Relaxed surfaces of InSbO4 (P21/c)

Miller indices refer to the conventional cell with roughly a = 6.5 Å, b = 4.8 Å, c = 5.7 Å, beta = 124.0°. A slab's termination, or an adsorbate's site, needn't be the most stable one. Unless it was free, the lattice is the bulk crystal's, which may come from another functional.

A (011) slab (8 In, 32 O and 8 Sb atoms), relaxed in r2SCAN+rVV10:
48
Lattice="6.4601 0 0 3.1781 6.7111 0 0 0 27.1118" pbc="T T F"
O 6.252 6.483 7.112
O 0.163 0.212 7.195
In 4.829 0.071 8.193
O 4.714 2.258 8.25
O 8.226 4.618 8.293
Sb 1.657 0.057 8.364
O 1.744 2.122 8.378
In 6.464 3.453 8.612
O 4.683 4.723 8.619
Sb 3.212 3.403 8.706
O 3.164 0.093 9.684
O 0.145 0.184 9.804
O 3.152 3.31 10.625
O 6.605 3.54 10.696
Sb 0.056 0.118 11.765
In 3.293 0.121 11.758
O 5.025 1.376 11.777
O 8.213 5.453 11.763
O 4.736 5.587 11.93
O 1.539 1.477 11.99
In 4.888 3.477 12.037
Sb 8.09 3.47 11.98
O 3.128 3.426 13.208
O 6.622 3.596 13.311
O 6.402 0.044 13.801
O 3.436 0.214 13.904
In 1.676 0.163 15.075
Sb 4.934 0.17 15.132
O 5.024 2.163 15.122
O 5.006 4.765 15.182
O 1.539 2.264 15.335
Sb 6.508 3.523 15.347
O 7.989 4.898 15.349
In 3.27 3.519 15.354
O 6.419 0.1 16.416
O 3.412 0.33 16.487
O 6.419 3.456 17.307
O 3.4 3.547 17.428
Sb 3.352 0.237 18.406
In 0.1 0.187 18.499
O 5.059 5.629 18.492
O 4.82 1.518 18.734
Sb 4.907 3.583 18.748
O 7.976 5.734 18.819
O 1.85 1.382 18.862
In 1.735 3.57 18.919
O 6.401 3.428 19.917
O 3.49 3.868 20

A (001) slab (6 In, 24 O and 6 Sb atoms), relaxed in r2SCAN+rVV10:
36
Lattice="4.7855 0 0 0 6.4601 0 0 0 27.9627" pbc="T T F"
O 0.571 1.409 7.003
O 0.899 4.958 7.14
In 0.13 3.193 7.99
Sb 0.093 6.396 8.125
O 3.777 4.901 8.835
O 3.721 1.43 8.953
O 1.556 3.015 9.534
O 1.335 0.049 9.636
In 2.431 4.752 10.445
Sb 2.435 1.536 10.457
O 3.464 3.025 11.333
O 3.268 0.024 11.367
O 1.085 1.64 11.94
O 0.858 4.621 11.867
Sb 0.042 3.126 12.805
In 0.039 6.355 12.804
O 3.995 1.63 13.73
O 3.795 4.609 13.688
O 1.603 6.212 14.233
O 1.402 3.232 14.274
In 2.432 1.486 15.159
Sb 2.434 4.716 15.158
O 3.478 6.201 16.023
O 3.251 3.22 16.096
O 0.875 1.357 16.596
O 1.071 4.816 16.63
In 0.038 3.09 17.518
Sb 0.042 6.306 17.506
O 3.728 1.333 18.326
O 3.949 4.826 18.429
O 1.328 6.412 19.01
O 1.384 2.941 19.128
Sb 2.485 1.445 19.838
In 2.523 4.649 19.973
O 3.292 2.883 20.823
O 2.964 6.432 20.96

A (010) slab (6 In, 24 O and 6 Sb atoms), relaxed in r2SCAN+rVV10:
36
Lattice="5.6779 0 0 2.0619 5.3532 0 0 0 28.3625" pbc="T T F"
O 5.348 1.887 7.116
O 3.587 4.262 7.174
In 0.079 0.083 8.122
Sb 3.981 2.692 8.193
O 3.826 0.855 8.917
O 2.244 3.36 9.124
O 5.124 3.424 9.605
O 1.062 0.894 9.816
In 2.867 0.031 10.608
Sb 1.066 2.694 10.579
O 6.682 4.46 11.398
O 2.649 1.979 11.594
O 5.481 1.976 11.971
O 3.843 4.469 12.179
In 0.027 0.023 12.979
Sb 3.905 2.701 12.987
O 3.955 0.932 13.795
O 2.323 3.427 13.996
O 5.162 3.427 14.367
O 1.116 0.932 14.567
In 2.866 0.023 15.383
Sb 1.066 2.701 15.376
O 6.682 4.469 16.183
O 2.642 1.976 16.392
O 5.488 1.979 16.768
O 3.843 4.46 16.965
In 0.028 0.031 17.754
Sb 3.905 2.694 17.783
O 3.9 0.894 18.546
O 2.285 3.424 18.757
O 5.083 3.36 19.238
O 0.987 0.855 19.446
In 2.918 0.083 20.24
Sb 1.143 2.692 20.17
O 2.509 1.887 21.247
O 6.426 4.262 21.188

A (011) slab (12 In, 48 O and 12 Sb atoms), relaxed in r2SCAN+rVV10 with the first 24 atoms held:
72
Lattice="6.4601 0 0 3.1781 6.7111 0 0 0 33.8219" pbc="T T F"
O 6.409 0.058 13.88
O 3.426 0.236 13.993
O 5.026 2.171 15.143
O 5.015 4.766 15.148
In 1.693 0.171 15.233
Sb 4.923 0.171 15.233
In 3.282 3.526 15.233
Sb 6.512 3.526 15.233
O 1.549 2.287 15.319
O 7.998 4.881 15.323
O 6.42 0.106 16.474
O 3.437 0.284 16.587
O 6.409 3.47 17.235
O 3.426 3.648 17.348
O 1.837 1.467 18.503
O 5.026 5.584 18.498
Sb 3.334 0.228 18.589
In 6.564 0.228 18.589
Sb 4.923 3.583 18.589
In 8.153 3.583 18.589
O 4.82 1.583 18.679
O 8.009 5.699 18.674
O 6.42 3.518 19.829
O 3.437 3.696 19.942
O 6.259 6.436 7.189
O 0.168 0.204 7.253
O 4.72 2.272 8.182
In 4.837 0.078 8.264
O 8.237 4.621 8.251
Sb 1.658 0.058 8.43
O 1.745 2.123 8.355
In 6.469 3.473 8.545
Sb 3.215 3.402 8.663
O 4.684 4.723 8.673
O 3.166 0.139 9.75
O 0.14 0.187 9.864
O 3.145 3.304 10.581
O 6.616 3.536 10.635
In 3.29 0.138 11.844
Sb 6.513 0.122 11.842
O 5.024 1.383 11.824
O 8.205 5.457 11.786
In 4.889 3.49 11.945
Sb 8.092 3.471 11.923
O 1.534 1.488 12.005
O 4.739 5.592 11.959
O 3.139 3.42 13.136
O 6.614 3.602 13.243
O 3.232 0.152 20.579
O 0.247 0.334 20.686
O 1.852 2.266 21.817
Sb 1.754 0.283 21.899
In 4.957 0.264 21.877
O 8.285 4.873 21.863
O 4.821 2.371 21.998
Sb 3.332 3.632 21.979
In 6.556 3.615 21.978
O 4.818 5.008 22.036
O 3.229 0.218 23.187
O 0.24 0.45 23.241
O 3.245 3.567 23.958
O 6.68 3.615 24.072
O 8.34 5.742 25.149
Sb 0.171 0.352 25.159
In 3.377 0.281 25.277
Sb 8.188 3.696 25.392
O 1.64 1.631 25.467
O 5.126 1.482 25.64
In 5.009 3.676 25.558
O 4.787 5.844 25.571
O 3.218 3.55 26.569
O 6.765 4.029 26.633
